Relaxed structures from a DFT study of the aqueous cleavage of the Si-C bond of Si(OSiH3)2(OH)-CH3 (a cluster model of a low-k organosilicate) by acid hydrolysis with H3O⁺; 3 further explicit waters

They can include metastable forms and fragments. Learned potentials proposed many of the starting structures.

The reactants' complex (1 C, 19 H, 7 O and 3 Si atoms, charge +1, singlet), relaxed in B3LYP-D4 in a continuum of water:
30
pbc="F F F"
O -1.541 -1.026 -0.792
Si -0.089 -1.339 -0.122
O 0.025 -0.561 1.335
Si -0.595 -0.658 2.873
O 1.085 -0.66 -1.063
Si 2.745 -0.614 -1.156
C 0.172 -3.15 0.048
O -2.791 1.293 0.023
O -0.074 1.263 -2.816
O 1.176 2.004 0.853
O -0.694 2.654 -0.766
H -2.024 -0.203 -0.542
H -2.053 -0.397 2.837
H -0.338 -2.006 3.432
H 0.089 0.377 3.679
H 3.321 -0.574 0.208
H 3.108 0.606 -1.91
H 3.229 -1.818 -1.87
H 0.07 -3.648 -0.93
H 1.179 -3.363 0.44
H -0.567 -3.59 0.736
H 0.897 1.106 1.128
H -2.971 1.285 0.978
H -3.631 1.535 -0.399
H 0.623 1.646 -3.372
H 0.343 0.503 -2.358
H 0.054 2.451 -0.088
H 1.221 2.525 1.671
H -0.438 2.157 -1.634
H -1.53 2.201 -0.425

The products' complex (1 C, 19 H, 7 O and 3 Si atoms, charge +1, singlet), relaxed in B3LYP-D4 in a continuum of water:
30
pbc="F F F"
O -2.028 -0.285 -1.007
Si -0.667 -0.821 -0.27
O 0.52 0.094 -0.851
Si 1.719 1.223 -0.793
O -0.39 -2.38 -0.572
Si 0.477 -3.565 -1.33
C 2.49 -1.838 1.521
O -2.108 2.338 -1.784
O -1.041 3.375 0.233
O -0.895 -0.602 1.341
O -1.543 1.918 2.209
H -2.884 -0.695 -0.808
H 1.385 2.312 -1.739
H 1.836 1.76 0.582
H 2.99 0.58 -1.195
H 0.87 -4.573 -0.321
H -0.383 -4.19 -2.362
H 1.681 -2.976 -1.961
H 1.674 -2.553 1.699
H 2.719 -1.8 0.446
H 3.384 -2.157 2.074
H -1.552 2.442 -2.573
H -1.34 0.984 1.96
H -2.123 1.368 -1.594
H -1.491 2.967 -0.63
H -1.407 4.264 0.382
H -1.277 2.773 1.067
H -0.312 -1.054 1.972
H -2.486 1.93 2.436
H 2.184 -0.84 1.867

An intermediate (1 C, 19 H, 7 O and 3 Si atoms, charge +1, singlet), relaxed in B3LYP-D4 in a continuum of water:
30
pbc="F F F"
O 1.63 -0.155 -0.537
Si 0.36 -0.319 -1.387
O -0.628 0.865 -1.679
Si -1.875 1.927 -1.986
O 0.055 -1.655 -2.172
Si -0.972 -2.586 -3.114
C -1.406 -1.077 0.84
O 2.347 -1.863 1.548
O -0.374 2.874 1.169
O 1.943 1.725 1.175
O 2.269 0.256 3.232
H 1.848 1.008 0.449
H -2.531 1.5 -3.24
H -1.287 3.274 -2.125
H -2.811 1.856 -0.846
H -0.181 -3.059 -4.267
H -1.431 -3.71 -2.273
H -2.105 -1.739 -3.543
H -2.16 -1.028 0.042
H -1.864 -1.518 1.737
H -0.571 -1.738 0.553
H 1.042 2.2 1.224
H 2.108 -1.337 0.752
H 1.613 -2.487 1.661
H -1.059 2.25 1.458
H 2.089 1.206 2.057
H -0.46 3.635 1.766
H -1.044 -0.07 1.093
H 3.124 0.37 3.676
H 2.332 -0.605 2.738

An intermediate (1 C, 19 H, 7 O and 3 Si atoms, charge +1, singlet), relaxed in B3LYP-D4 in a continuum of water:
30
pbc="F F F"
O -1.256 -0.065 -1.627
Si -0.371 -0.996 -0.72
O 0.917 -0.402 -0.032
Si 2.37 -0.59 0.78
O -0.326 -2.502 -1.164
Si -0.094 -4.153 -1.209
C -1.736 -1.467 1.16
O -1.121 2.457 -1.474
O -1.287 1.807 1.238
O 1.346 2.552 1.479
O 1.48 2.967 -1.215
H -1.221 0.968 -1.6
H 2.115 -0.412 2.222
H 2.859 -1.958 0.501
H 3.302 0.422 0.25
H 1.357 -4.412 -1.112
H -0.642 -4.63 -2.494
H -0.82 -4.738 -0.062
H -0.935 -2.132 1.506
H -2.41 -1.934 0.43
H -2.343 -1.185 2.037
H -1.404 -0.426 0.907
H -1.561 2.978 -2.163
H -0.151 2.708 -1.479
H -1.46 2.201 0.358
H -1.966 2.171 1.825
H 1.423 3.374 1.985
H 0.388 2.314 1.514
H 1.531 2.822 -0.235
H 2.018 2.26 -1.604
